Relaxed structures from a DFT study of these cases:
- tricarbonyl(trimethylenemethane)ruthenium adsorbed on a full inhibitor layer of butanoic acid (bound by nPrCOOH + OH* → C4H7O2* + H2O; 3.4 per nm²) on amorphous SiO2 with 4.1 OH per nm²
- the reaction O-H* + Ru(tmm)(CO)3 → O-Ru(CO)3(tmm·H)* (Ru(tmm)(CO)3 = tricarbonyl(trimethylenemethane)ruthenium) at a full inhibitor layer of butanoic acid (bound by nPrCOOH + OH* → C4H7O2* + H2O; 3.4 per nm²) on amorphous SiO2 with 4.1 OH per nm²
- the reaction Ru(tmm)(CO)3 → Ru(tmm)(CO)2* + CO (Ru(tmm)(CO)3 = tricarbonyl(trimethylenemethane)ruthenium) at a full inhibitor layer of butanoic acid (bound by nPrCOOH + OH* → C4H7O2* + H2O; 3.4 per nm²) on amorphous SiO2 with 4.1 OH per nm²
- the reaction [C4H7O2]* + Ru(tmm)(CO)3 → [C4H7O2]Ru(tmm)(CO)2* + CO (Ru(tmm)(CO)3 = tricarbonyl(trimethylenemethane)ruthenium) at a full inhibitor layer of butanoic acid (bound by nPrCOOH + OH* → C4H7O2* + H2O; 3.4 per nm²) on amorphous SiO2 with 4.1 OH per nm²
- tricarbonyl(trimethylenemethane)ruthenium adsorbed on a full inhibitor layer of butanoic acid (bound by nPrCOOH + OH* → C4H7O2* + H2O; 3.4 per nm²), less one molecule per cell, on amorphous SiO2 with 4.1 OH per nm²
- the reaction O-H* + Ru(tmm)(CO)3 → O-Ru(CO)3(tmm·H)* (Ru(tmm)(CO)3 = tricarbonyl(trimethylenemethane)ruthenium) at a full inhibitor layer of butanoic acid (bound by nPrCOOH + OH* → C4H7O2* + H2O; 3.4 per nm²), less one molecule per cell, on amorphous SiO2 with 4.1 OH per nm²
- the reaction Ru(tmm)(CO)3 → Ru(tmm)(CO)2* + CO (Ru(tmm)(CO)3 = tricarbonyl(trimethylenemethane)ruthenium) at a full inhibitor layer of butanoic acid (bound by nPrCOOH + OH* → C4H7O2* + H2O; 3.4 per nm²), less one molecule per cell, on amorphous SiO2 with 4.1 OH per nm²
- the reaction [C4H7O2]* + Ru(tmm)(CO)3 → [C4H7O2]Ru(tmm)(CO)2* + CO (Ru(tmm)(CO)3 = tricarbonyl(trimethylenemethane)ruthenium) at a full inhibitor layer of butanoic acid (bound by nPrCOOH + OH* → C4H7O2* + H2O; 3.4 per nm²), less one molecule per cell, on amorphous SiO2 with 4.1 OH per nm²

They can include metastable forms and reference structures, such as a clean host or a free molecule. Learned potentials proposed many of the starting structures, and made any amorphous part.

A slab (C27H48O68RuSi29), relaxed in r2SCAN+rVV10 with the first 34 atoms held:
173
Lattice="12.0481 0 0 -0.1842 12.0409 0 0 0 32.5" pbc="T T F"
H 6.495 8.504 6
H 1.397 2.37 6.221
H 5.891 4.253 6.189
H 11.44 11.547 6.236
O 0.269 11.591 6.618
O 0.771 2.226 6.933
O 8.161 3.645 7.092
H 10.633 4.226 7.212
Si 6.606 3.958 7.436
Si 6.571 8.685 7.449
Si 0.771 0.764 7.654
O 7.192 10.182 7.744
H 2.94 4.14 7.884
Si 9.444 3.98 8.027
O 5.941 2.668 8.148
O 7.549 7.546 8.092
O 5.076 8.57 8.086
O 2.237 0.405 8.21
O 6.488 5.182 8.481
O 9.145 0.083 8.704
O 11.695 0.874 8.784
O 9.067 5.368 8.81
O 3.884 10.753 8.875
O 9.703 2.679 8.951
Si 7.654 6.183 8.968
Si 7.948 10.878 9.001
Si 3.326 0.06 9.347
Si 10.2 1.178 9.301
Si 4.285 9.267 9.312
O 8.806 9.659 9.647
O 2.968 8.441 9.835
O 6.863 11.426 10.101
O 5.329 9.28 10.562
O 2.308 11.819 10.685
Si 3.01 4.299 9.33
O 3.019 5.895 9.462
O 4.471 1.163 9.658
Si 5.356 2.516 9.658
O 4.376 3.745 9.988
O 1.799 3.608 10.158
O 7.309 6.46 10.515
Si 2.86 7.024 10.574
O 6.533 2.634 10.775
O 10.325 1.098 10.904
Si 9.188 9.48 11.221
O 1.414 6.797 11.277
O 11.727 3.275 11.545
O 10.666 10.02 11.501
O 4.135 7.035 11.587
Si 1.295 3.315 11.672
O 9.013 7.965 11.74
Si 7.096 11.489 11.712
O 9.032 3.179 11.763
Si 10.444 2.37 11.911
Si 4.989 8.392 11.926
Si 7.589 2.46 11.986
Si 7.684 7.06 11.958
Si 1.986 0.289 12.13
O 7.909 0.879 12.077
O 8.158 10.358 12.094
O 1.963 1.927 12.218
O 0.285 11.849 12.296
O 6.42 7.927 12.526
O 1.678 4.581 12.651
Si 1.157 6.125 12.731
O 5.851 11.294 12.737
Si 11.407 10.644 12.796
O 4.021 9.241 12.902
O 8.041 5.876 12.987
O 2.734 11.584 13.225
O 11.667 6.15 13.284
O 0.261 9.407 13.317
O 10.726 1.831 13.4
O 7.049 2.859 13.465
O 1.885 7.178 13.745
O 10.306 11.262 13.847
Si 3.343 10.273 13.959
Si 1.116 8.505 14.348
Si 10.214 0.717 14.436
Si 5.873 11.39 14.375
Si 8.518 5.635 14.505
O 9.151 4.163 14.674
O 6.123 0.873 14.843
O 8.688 1.078 14.802
Si 7.318 1.959 14.802
Si 11.251 6.533 14.814
O 9.658 6.736 14.917
O 2.293 9.456 14.892
O 7.118 10.452 14.9
H 2.29 2.177 14.984
O 4.508 10.769 14.957
O 0.682 11.942 15.241
O -0.015 7.866 15.339
H 4.528 5.699 15.359
O 7.137 5.894 15.374
H 9.623 3.963 15.509
H 9.225 9.219 15.594
O 11.726 5.272 15.748
O 11.021 0.93 15.864
H 3.629 2.853 15.91
C 0.276 0.6 16.03
C 2.578 2.565 15.964
H 4.803 7.292 16.026
O 7.176 2.858 16.144
H 1.985 3.466 16.148
C 7.634 10.469 16.162
C 4.558 6.26 16.296
H 2.405 6.564 16.335
H 7.848 8.398 16.253
C 8.493 9.271 16.406
C 7.047 5.75 16.716
H 2.9 0.609 16.79
O 7.388 11.349 16.947
C 11.279 4.905 16.978
C 3.203 6.207 16.987
C 2.363 1.523 17.054
O 10.579 3.927 17.081
H 11.027 10.131 17.126
C 5.633 5.677 17.205
C 0.888 1.185 17.266
H 2.967 5.18 17.278
H 5.082 9.202 17.303
C 6.932 2.393 17.431
H 5.43 4.61 17.363
O 8.031 5.672 17.416
H 8.885 1.601 17.562
H 0.301 2.054 17.573
H 4.377 11.496 17.634
O 1.347 9.21 17.744
O 5.808 2.318 17.836
H 11.65 6.813 17.789
C 9.162 9.241 17.77
H 9.866 11.288 17.799
H 3.204 6.82 17.892
H 9.564 8.235 17.924
C 10.269 10.279 17.899
H 2.785 1.872 18
H 0.775 0.429 18.054
C 11.753 5.766 18.102
C 8.185 2.149 18.201
H 0.789 5.615 18.182
H 5.609 6.126 18.202
H 8.646 3.136 18.334
C 5.339 9.14 18.354
C 2.206 9.39 18.481
H 8.406 9.4 18.544
H 5.91 8.273 18.664
C 4.621 11.41 18.685
H 10.767 10.21 18.869
C 5.498 10.359 19.085
H 4.793 0.292 19.25
H 7.573 0.45 19.341
H 9.975 5.612 19.278
C 11.053 5.508 19.425
C 7.974 1.448 19.531
H 10.039 0.82 19.744
H 11.227 4.473 19.729
Ru 3.637 9.663 19.713
H 7.219 1.987 20.109
H 11.36 7.507 20.207
C 9.276 1.354 20.315
H 9.67 2.347 20.545
C 11.544 6.469 20.499
C 5.676 10.202 20.493
C 3.486 7.965 20.577
H 0.57 6.359 20.668
H 6.24 9.353 20.858
C 2.623 10.68 20.976
O 3.433 6.933 21.071
H 5.685 11.087 21.118
H 9.136 0.823 21.259
H 11.037 6.296 21.448
O 2.034 11.318 21.723

A slab (C27H48O68RuSi29), relaxed in r2SCAN+rVV10 with the first 34 atoms held:
173
Lattice="12.0481 0 0 -0.1842 12.0409 0 0 0 32.5" pbc="T T F"
H 6.495 8.504 6
H 1.397 2.37 6.221
H 5.891 4.253 6.189
H 11.44 11.547 6.236
O 0.269 11.591 6.618
O 0.771 2.226 6.933
O 8.161 3.645 7.092
H 10.633 4.226 7.212
Si 6.606 3.958 7.436
Si 6.571 8.685 7.449
Si 0.771 0.764 7.654
O 7.192 10.182 7.744
H 2.94 4.14 7.884
Si 9.444 3.98 8.027
O 5.941 2.668 8.148
O 7.549 7.546 8.092
O 5.076 8.57 8.086
O 2.237 0.405 8.21
O 6.488 5.182 8.481
O 9.145 0.083 8.704
O 11.695 0.874 8.784
O 9.067 5.368 8.81
O 3.884 10.753 8.875
O 9.703 2.679 8.951
Si 7.654 6.183 8.968
Si 7.948 10.878 9.001
Si 3.326 0.06 9.347
Si 10.2 1.178 9.301
Si 4.285 9.267 9.312
O 8.806 9.659 9.647
O 2.968 8.441 9.835
O 6.863 11.426 10.101
O 5.329 9.28 10.562
O 2.308 11.819 10.685
Si 3.017 4.297 9.329
O 3.026 5.893 9.461
O 4.468 1.163 9.659
Si 5.358 2.512 9.657
O 4.382 3.743 9.99
O 1.806 3.597 10.154
O 7.302 6.464 10.511
Si 2.862 7.021 10.572
O 6.54 2.611 10.766
O 10.351 1.111 10.902
Si 9.187 9.478 11.221
O 1.419 6.78 11.277
O 10.662 10.032 11.512
O 11.74 3.289 11.564
O 4.138 7.035 11.585
O 9.031 3.193 11.742
Si 1.31 3.315 11.672
O 9.018 7.96 11.73
Si 7.107 11.497 11.715
Si 10.445 2.39 11.904
Si 4.992 8.391 11.923
Si 7.602 2.448 11.971
Si 7.683 7.062 11.954
Si 1.999 0.285 12.134
O 7.961 0.874 12.06
O 8.149 10.346 12.094
O 1.966 1.923 12.225
O 0.306 11.839 12.368
O 6.424 7.935 12.523
O 1.727 4.572 12.647
Si 1.195 6.116 12.742
Si 11.391 10.638 12.821
O 5.873 11.351 12.761
O 4.028 9.254 12.887
O 8.029 5.878 12.981
O 2.743 11.595 13.245
O 11.728 6.095 13.336
O 10.689 1.855 13.397
O 7.033 2.822 13.441
O 0.215 9.391 13.373
O 1.921 7.199 13.723
O 10.31 11.303 13.859
Si 3.364 10.272 13.961
Si 1.132 8.495 14.365
Si 5.896 11.398 14.406
Si 10.196 0.754 14.459
Si 8.529 5.697 14.503
O 9.123 4.211 14.676
Si 7.306 1.997 14.82
O 9.701 6.786 14.85
O 6.148 0.87 14.934
O 8.685 1.128 14.88
Si 11.282 6.507 14.853
O 2.3 9.469 14.884
O 7.193 10.495 14.879
H 0.907 2.56 14.997
O 4.53 10.761 14.951
H 3.173 3.684 15.06
H 3.029 1.182 15.331
O 7.213 6.099 15.401
H 4.814 6.963 15.382
O 0.058 7.812 15.385
H 9.555 3.995 15.531
H 9.499 9.911 15.729
O 11.073 0.951 15.819
O 11.646 5.243 15.826
C 0.377 0.744 15.881
C 1.146 2.022 15.925
H 8.524 8.501 15.93
O 0.653 11.673 15.889
O 7.085 3.034 16.048
C 3.35 3.198 16.024
C 2.643 1.857 16.098
H 4.781 5.364 16.091
H 4.425 3.09 16.155
C 7.476 10.279 16.196
H 2.552 6.379 16.334
C 4.715 6.426 16.33
C 8.725 9.48 16.373
H 0.706 2.634 16.718
C 7.219 6.316 16.743
H 2.994 3.873 16.806
C 11.129 4.881 17.038
C 3.37 6.741 16.962
H 2.843 1.375 17.059
O 10.367 3.948 17.1
H 3.24 7.815 17.095
O 6.752 10.685 17.072
C 5.884 6.778 17.245
H 2.696 11.117 17.165
C 6.922 2.906 17.409
O 8.22 6.175 17.402
H 5.956 7.865 17.39
H 7.12 0.829 17.571
H 8.634 1.705 17.665
H 0.728 9.792 17.686
H 10.637 10.969 17.729
C 9.196 9.354 17.813
H 3.274 6.269 17.944
H 11.415 6.749 17.925
H 9.943 8.555 17.851
C 7.594 1.715 18.013
O 6.275 3.733 17.985
C 3.171 10.761 18.07
H 0.668 5.631 18.186
C 11.62 5.701 18.181
H 5.759 6.343 18.238
H 4.224 10.988 18.191
C 9.794 10.649 18.345
H 9.054 11.452 18.341
H 8.364 9.026 18.441
C 1.219 9.448 18.588
C 2.639 9.592 18.691
O 0.253 1.265 18.88
H 0.74 8.638 19.126
C 0.957 0.445 19.265
H 9.925 5.364 19.43
H 10.153 10.532 19.37
C 7.515 1.673 19.532
C 11.012 5.333 19.522
H 6.48 1.841 19.84
H 11.276 4.301 19.766
H 7.782 0.665 19.86
H 9.472 2.517 19.904
H 8.169 3.708 19.874
Ru 1.92 11.11 19.917
C 3.195 9.264 19.966
H 4.245 9.461 20.141
C 8.432 2.696 20.187
H 11.16 7.303 20.42
H 2.759 8.45 20.533
C 11.479 6.277 20.622
H 0.52 6.276 20.713
C 3.345 0.222 20.81
O 4.116 0.899 21.316
H 8.363 2.649 21.275
C 0.839 10.65 21.425
H 11.065 5.99 21.589
O 0.182 10.325 22.303

A slab (C27H48O68RuSi29), relaxed in r2SCAN+rVV10 with the first 34 atoms held:
173
Lattice="12.0481 0 0 -0.1842 12.0409 0 0 0 32.5" pbc="T T F"
H 6.495 8.504 6
H 1.397 2.37 6.221
H 5.891 4.253 6.189
H 11.44 11.547 6.236
O 0.269 11.591 6.618
O 0.771 2.226 6.933
O 8.161 3.645 7.092
H 10.633 4.226 7.212
Si 6.606 3.958 7.436
Si 6.571 8.685 7.449
Si 0.771 0.764 7.654
O 7.192 10.182 7.744
H 2.94 4.14 7.884
Si 9.444 3.98 8.027
O 5.941 2.668 8.148
O 7.549 7.546 8.092
O 5.076 8.57 8.086
O 2.237 0.405 8.21
O 6.488 5.182 8.481
O 9.145 0.083 8.704
O 11.695 0.874 8.784
O 9.067 5.368 8.81
O 3.884 10.753 8.875
O 9.703 2.679 8.951
Si 7.654 6.183 8.968
Si 7.948 10.878 9.001
Si 3.326 0.06 9.347
Si 10.2 1.178 9.301
Si 4.285 9.267 9.312
O 8.806 9.659 9.647
O 2.968 8.441 9.835
O 6.863 11.426 10.101
O 5.329 9.28 10.562
O 2.308 11.819 10.685
Si 3.013 4.297 9.331
O 3.015 5.892 9.467
O 4.469 1.163 9.656
Si 5.357 2.513 9.656
O 4.381 3.745 9.989
O 1.804 3.597 10.156
O 7.309 6.456 10.515
Si 2.856 7.024 10.577
O 6.542 2.61 10.763
O 10.342 1.11 10.904
Si 9.179 9.481 11.225
O 1.412 6.791 11.287
O 10.646 10.038 11.528
O 11.735 3.291 11.559
O 4.133 7.036 11.588
Si 1.306 3.314 11.673
O 9.017 7.962 11.735
Si 7.095 11.497 11.712
O 9.031 3.188 11.753
Si 10.447 2.386 11.907
Si 4.993 8.389 11.925
Si 7.599 2.447 11.972
Si 7.689 7.057 11.957
Si 1.988 0.283 12.132
O 7.951 0.871 12.072
O 8.129 10.34 12.094
O 1.96 1.921 12.221
O 0.291 11.835 12.313
O 6.423 7.919 12.524
O 1.716 4.576 12.647
Si 1.182 6.117 12.746
O 5.841 11.356 12.735
Si 11.388 10.654 12.827
O 4.038 9.245 12.906
O 8.06 5.88 12.987
O 2.749 11.585 13.22
O 11.712 6.095 13.345
O 10.705 1.858 13.404
O 7.028 2.831 13.439
O 0.206 9.401 13.377
O 1.902 7.196 13.738
O 10.292 11.303 13.869
Si 3.353 10.276 13.959
Si 1.117 8.502 14.367
Si 5.876 11.402 14.376
Si 10.205 0.759 14.459
Si 8.526 5.644 14.51
O 9.098 4.151 14.689
Si 7.305 1.998 14.812
O 7.16 10.461 14.812
O 6.153 0.864 14.911
O 8.692 1.139 14.881
H 2.331 2.257 14.908
Si 11.298 6.487 14.876
O 9.709 6.692 14.938
O 2.29 9.472 14.884
O 4.518 10.772 14.957
O 0.714 12.025 15.217
O 7.173 6.047 15.373
H 4.72 6.651 15.441
O 0.033 7.826 15.385
H 9.373 9.476 15.445
H 9.577 3.989 15.539
H 3.741 2.85 15.782
O 11.044 0.985 15.867
C 2.674 2.64 15.871
O 11.816 5.274 15.851
H 8.174 8.321 15.912
C 0.312 0.694 15.999
O 7.017 2.999 16.057
H 2.163 3.592 16.051
C 7.535 10.277 16.102
C 8.629 9.267 16.219
H 4.562 5.137 16.317
C 4.614 6.221 16.441
H 2.461 6.463 16.513
C 7.148 6.059 16.727
H 2.944 0.706 16.773
C 2.418 1.639 16.991
O 10.461 3.906 16.976
C 11.398 4.67 16.985
O 6.987 10.847 17.015
C 3.342 6.74 17.096
C 0.938 1.333 17.201
H 3.354 7.83 17.178
H 11.025 10.328 17.171
C 5.846 6.553 17.278
C 6.885 2.826 17.411
O 8.116 5.743 17.378
H 5.952 7.645 17.366
H 8.87 2.097 17.544
H 0.359 2.219 17.466
C 9.253 9.169 17.6
H 9.796 8.222 17.666
H 7.613 0.899 17.791
O 1.594 9.902 17.795
H 9.672 11.29 17.788
H 4.818 11.883 17.848
H 2.828 2.016 17.931
C 10.193 10.334 17.88
H 0.799 0.624 18.028
C 7.908 1.93 18.036
O 6.003 3.401 17.986
H 1.188 4.537 17.955
H 3.222 6.33 18.103
C 0.204 4.97 18.176
H 0.375 6.052 18.197
H 5.76 6.162 18.292
H 8.459 9.13 18.352
H 5.227 9.609 18.637
C 2.211 10.345 18.652
C 4.933 0.165 18.879
H 10.612 10.278 18.887
H 4.902 1.236 19.046
H 9.685 5.266 19.227
H 11.404 3.406 19.376
C 8.027 2.107 19.542
C 11.686 4.456 19.492
H 9.994 1.2 19.695
C 5.152 9.962 19.658
H 8.349 3.13 19.752
C 5.297 11.364 19.895
H 8.66 0.08 19.97
H 7.041 1.994 19.997
C 10.489 5.273 19.964
C 9.001 1.104 20.143
H 10.777 6.313 20.139
Ru 3.244 11.063 20.093
H 0.433 4.483 20.241
H 5.443 9.265 20.434
C 2.289 0.507 20.473
O 1.633 1.423 20.683
H 10.094 4.878 20.901
H 9.105 1.248 21.22
C 5.034 11.783 21.237
C 2.574 9.871 21.433
H 5.196 0.802 21.457
H 5.323 11.132 22.053
O 2.206 9.151 22.242

A slab (C20H42O65Si29), relaxed in r2SCAN+rVV10 with the first 34 atoms held:
156
Lattice="12.0481 0 0 -0.1842 12.0409 0 0 0 30" pbc="T T F"
H 6.495 8.504 6
H 1.397 2.37 6.221
H 5.891 4.253 6.189
H 11.44 11.547 6.235
O 0.269 11.591 6.618
O 0.771 2.226 6.933
O 8.161 3.645 7.092
H 10.633 4.226 7.212
Si 6.606 3.958 7.436
Si 6.571 8.685 7.449
Si 0.771 0.764 7.654
O 7.192 10.182 7.744
H 2.94 4.14 7.884
Si 9.444 3.98 8.027
O 5.941 2.668 8.148
O 7.549 7.546 8.092
O 5.076 8.57 8.086
O 2.237 0.405 8.21
O 6.488 5.182 8.481
O 9.145 0.083 8.704
O 11.695 0.874 8.784
O 9.067 5.368 8.81
O 3.884 10.753 8.875
O 9.703 2.679 8.951
Si 7.654 6.183 8.968
Si 7.948 10.878 9.001
Si 3.326 0.06 9.346
Si 10.2 1.178 9.301
Si 4.285 9.267 9.312
O 8.806 9.659 9.647
O 2.968 8.441 9.835
O 6.863 11.426 10.101
O 5.329 9.28 10.562
O 2.308 11.819 10.685
Si 3.016 4.296 9.331
O 3.019 5.892 9.463
O 4.469 1.163 9.656
Si 5.358 2.512 9.656
O 4.383 3.745 9.99
O 1.807 3.597 10.157
O 7.307 6.459 10.514
Si 2.858 7.022 10.573
O 6.545 2.609 10.761
O 10.344 1.11 10.904
Si 9.179 9.482 11.225
O 1.413 6.786 11.28
O 10.646 10.039 11.528
O 11.739 3.289 11.56
O 4.133 7.035 11.587
Si 1.309 3.313 11.675
O 9.017 7.963 11.734
Si 7.095 11.496 11.713
O 9.034 3.187 11.752
Si 10.45 2.385 11.908
Si 4.991 8.389 11.925
Si 7.602 2.446 11.97
Si 7.689 7.059 11.955
Si 1.987 0.282 12.132
O 7.952 0.87 12.071
O 8.128 10.339 12.094
O 1.963 1.92 12.223
O 0.289 11.837 12.312
O 6.422 7.919 12.524
O 1.72 4.574 12.648
Si 1.185 6.115 12.741
O 5.844 11.353 12.739
Si 11.387 10.657 12.826
O 4.032 9.242 12.906
O 8.065 5.88 12.981
O 2.742 11.581 13.222
O 11.715 6.092 13.342
O 10.71 1.858 13.406
O 7.029 2.833 13.435
O 0.206 9.403 13.375
O 1.904 7.198 13.729
O 10.291 11.304 13.869
Si 3.353 10.274 13.961
Si 1.118 8.5 14.359
Si 5.875 11.404 14.382
Si 10.207 0.76 14.46
Si 8.528 5.641 14.503
O 9.103 4.148 14.676
Si 7.305 2.001 14.81
O 7.157 10.469 14.83
O 6.153 0.869 14.907
O 8.695 1.144 14.881
Si 11.3 6.482 14.872
O 9.713 6.686 14.937
O 2.287 9.469 14.891
O 4.516 10.772 14.954
H 2.474 2.131 15.05
O 0.703 11.986 15.222
O 7.173 6.037 15.361
H 4.709 6.632 15.404
O 0.037 7.822 15.381
H 9.345 9.44 15.422
H 9.583 3.981 15.524
O 11.822 5.271 15.848
O 11.051 0.98 15.87
H 8.13 8.312 15.914
C 0.307 0.646 16.015
C 2.797 2.456 16.042
H 3.876 2.612 16.008
O 7.019 3.004 16.054
C 7.539 10.28 16.12
H 2.331 3.427 16.242
H 4.602 5.081 16.219
C 8.614 9.245 16.212
C 4.608 6.162 16.385
H 2.448 6.306 16.43
C 7.135 6.051 16.716
H 2.907 0.473 16.87
O 10.465 3.889 16.955
C 11.4 4.655 16.973
C 3.306 6.598 17.039
O 7.017 10.861 17.039
C 2.436 1.429 17.109
H 11.074 10.211 17.091
H 3.27 7.683 17.17
C 0.93 1.222 17.252
C 5.814 6.511 17.252
C 6.901 2.822 17.411
O 8.104 5.758 17.375
H 5.892 7.603 17.364
H 0.405 2.146 17.505
H 8.896 2.135 17.541
H 9.772 8.154 17.631
C 9.27 9.124 17.576
H 7.67 0.896 17.715
C 10.268 10.247 17.83
H 9.785 11.225 17.76
C 7.932 1.921 18.011
O 6.031 3.398 18
H 1.176 4.497 17.966
H 3.191 6.138 18.025
H 0.706 0.515 18.06
H 2.835 1.744 18.077
C 0.196 4.946 18.173
H 0.384 6.025 18.195
H 5.721 6.097 18.257
H 8.496 9.121 18.349
H 10.716 10.168 18.823
H 9.66 5.264 19.189
H 11.36 3.398 19.365
C 8.028 2.034 19.525
C 11.653 4.444 19.482
H 10.045 1.243 19.629
H 8.283 3.065 19.784
H 8.787 0.034 19.881
C 10.457 5.273 19.934
H 7.048 1.838 19.966
C 9.066 1.071 20.085
H 10.749 6.313 20.102
H 0.389 4.469 20.243
H 10.048 4.89 20.87
H 9.174 1.186 21.165

A slab (C20H42O65Si29), relaxed in r2SCAN+rVV10 with the first 34 atoms held:
156
Lattice="12.0481 0 0 -0.1842 12.0409 0 0 0 30" pbc="T T F"
H 6.495 8.504 6
H 1.397 2.37 6.221
H 5.891 4.253 6.189
H 11.44 11.547 6.235
O 0.269 11.591 6.618
O 0.771 2.226 6.933
O 8.161 3.645 7.092
H 10.633 4.226 7.212
Si 6.606 3.958 7.436
Si 6.571 8.685 7.449
Si 0.771 0.764 7.654
O 7.192 10.182 7.744
H 2.94 4.14 7.884
Si 9.444 3.98 8.027
O 5.941 2.668 8.148
O 7.549 7.546 8.092
O 5.076 8.57 8.086
O 2.237 0.405 8.21
O 6.488 5.182 8.481
O 9.145 0.083 8.704
O 11.695 0.874 8.784
O 9.067 5.368 8.81
O 3.884 10.753 8.875
O 9.703 2.679 8.951
Si 7.654 6.183 8.968
Si 7.948 10.878 9.001
Si 3.326 0.06 9.346
Si 10.2 1.178 9.301
Si 4.285 9.267 9.312
O 8.806 9.659 9.647
O 2.968 8.441 9.835
O 6.863 11.426 10.101
O 5.329 9.28 10.562
O 2.308 11.819 10.685
Si 2.994 4.293 9.333
O 2.977 5.888 9.47
O 4.475 1.166 9.662
Si 5.358 2.523 9.671
O 4.371 3.752 9.983
O 1.792 3.58 10.161
O 7.295 6.466 10.51
Si 2.849 7.023 10.581
O 6.503 2.654 10.842
O 10.3 1.071 10.908
Si 9.242 9.488 11.201
O 1.414 6.805 11.309
O 10.737 9.983 11.467
O 11.726 3.216 11.574
O 4.151 7.019 11.564
Si 1.296 3.289 11.682
O 9.024 7.976 11.7
Si 7.105 11.441 11.713
O 9.028 3.149 11.788
Si 10.437 2.324 11.936
Si 7.667 7.124 11.925
Si 4.965 8.399 11.914
Si 7.585 2.438 12.032
Si 2.015 0.278 12.145
O 7.834 0.853 12.117
O 8.253 10.397 12.083
O 1.982 1.913 12.231
O 0.322 11.814 12.31
O 6.417 8 12.497
O 1.662 4.565 12.645
O 5.893 11.111 12.737
Si 1.149 6.11 12.756
Si 11.462 10.585 12.784
O 3.944 9.206 12.868
O 8.001 5.998 13.018
O 2.773 11.576 13.235
O 11.665 6.155 13.322
O 0.287 9.334 13.319
O 10.664 1.792 13.437
O 7.204 2.808 13.593
O 1.917 7.13 13.773
O 10.373 11.197 13.841
Si 3.331 10.238 13.961
Si 1.142 8.45 14.372
Si 5.904 11.225 14.375
Si 10.255 0.628 14.472
H 8.182 3.989 14.507
Si 8.342 6.101 14.595
O 6.117 0.74 14.744
O 8.706 0.883 14.851
Si 7.345 1.755 14.867
Si 11.234 6.539 14.858
O 9.679 6.968 14.885
O 2.286 9.439 14.913
O 7.173 10.35 14.955
O 4.534 10.635 14.953
O 8.618 4.611 15.112
O 7.038 6.872 15.234
O 0.785 11.987 15.258
O 0.052 7.82 15.403
H 9.499 9.817 15.6
O 11.606 5.234 15.755
H 4.537 6.691 15.835
O 11.046 0.798 15.9
H 5.122 8.323 15.97
C 0.289 0.453 16.12
O 7.095 2.604 16.224
C 7.626 10.506 16.241
C 6.516 6.833 16.487
C 5.11 7.358 16.489
H 8.579 8.656 16.493
C 8.87 9.712 16.486
O 7.058 11.22 17.026
H 2.778 0.239 17.117
C 11.503 4.954 17.097
H 1.245 10.155 17.284
O 9.043 2.596 17.363
C 7.861 2.784 17.354
H 9.475 5.341 17.414
O 7.139 6.414 17.43
C 0.745 0.807 17.498
H 0.85 1.899 17.495
H 10.477 6.768 17.54
O 0.182 4.134 17.576
H 3.409 7.679 17.727
H 10.631 9.68 17.679
C 10.424 5.707 17.819
C 9.612 10.072 17.768
H 9.698 11.16 17.838
C 2.032 0.104 17.904
C 4.477 7.484 17.866
H 5.399 1.845 18.056
H 11.971 0.608 18.193
H 6.456 4.108 18.209
H 5.038 9.556 18.174
C 1.64 10.658 18.169
H 4.556 6.529 18.392
H 2.58 10.169 18.432
C 7.006 3.21 18.505
C 5.102 8.597 18.695
H 2.425 0.589 18.801
C 6.018 2.11 18.916
H 6.156 8.392 18.889
H 8.849 8.429 18.96
C 8.956 9.516 19.025
H 0.937 10.501 18.992
H 6.575 1.208 19.184
H 7.964 9.944 19.167
H 7.666 3.47 19.333
C 10.473 5.546 19.329
H 10.529 4.48 19.562
H 0.547 5.917 19.569
H 9.53 5.918 19.74
H 11.587 7.36 19.735
H 4.601 8.702 19.659
H 4.565 3.446 19.817
H 9.552 9.742 19.911
C 11.645 6.29 19.955
C 5.143 2.557 20.078
H 4.44 1.772 20.363
H 5.744 2.799 20.958
H 11.657 6.174 21.04
